Relaxed point defects in Nb3Ge (Pm-3n)

Each is one defect in a periodic cell, named by the atoms that it adds and removes. Nearby atoms may have rearranged, and its site needn't be the most stable one. Unless it was free, the lattice is the bulk crystal's, which may come from another functional.

Ga in place of one Ge atom (GaGe15Nb48), relaxed in r2SCAN:
64
Lattice="10.2939 0 0 0 10.2939 0 0 0 10.2939" pbc="T T T"
Ga 0 0 0
Ge 5.147 0 0
Nb 2.587 1.29 0
Nb 7.707 1.29 0
Nb 2.57 3.854 0
Nb 7.724 3.854 0
Ge 0 5.147 0
Ge 5.147 5.147 0
Nb 2.57 6.44 0
Nb 7.724 6.44 0
Nb 2.587 9.004 0
Nb 7.707 9.004 0
Nb 0 2.587 1.29
Nb 5.147 2.577 1.289
Nb 0 7.707 1.29
Nb 5.147 7.717 1.289
Nb 1.29 0 2.587
Nb 3.854 0 2.57
Nb 6.44 0 2.57
Nb 9.004 0 2.587
Ge 2.574 2.574 2.574
Ge 7.72 2.574 2.574
Nb 1.289 5.147 2.577
Nb 3.858 5.147 2.573
Nb 6.435 5.147 2.573
Nb 9.005 5.147 2.577
Ge 2.574 7.72 2.574
Ge 7.72 7.72 2.574
Nb 0 2.57 3.854
Nb 5.147 2.573 3.858
Nb 0 7.724 3.854
Nb 5.147 7.72 3.858
Ge 0 0 5.147
Ge 5.147 0 5.147
Nb 2.577 1.289 5.147
Nb 7.717 1.289 5.147
Nb 2.573 3.858 5.147
Nb 7.72 3.858 5.147
Ge 0 5.147 5.147
Ge 5.147 5.147 5.147
Nb 2.573 6.435 5.147
Nb 7.72 6.435 5.147
Nb 2.577 9.005 5.147
Nb 7.717 9.005 5.147
Nb 0 2.57 6.44
Nb 5.147 2.573 6.435
Nb 0 7.724 6.44
Nb 5.147 7.72 6.435
Nb 1.29 0 7.707
Nb 3.854 0 7.724
Nb 6.44 0 7.724
Nb 9.004 0 7.707
Ge 2.574 2.574 7.72
Ge 7.72 2.574 7.72
Nb 1.289 5.147 7.717
Nb 3.858 5.147 7.72
Nb 6.435 5.147 7.72
Nb 9.005 5.147 7.717
Ge 2.574 7.72 7.72
Ge 7.72 7.72 7.72
Nb 0 2.587 9.004
Nb 5.147 2.577 9.005
Nb 0 7.707 9.004
Nb 5.147 7.717 9.005
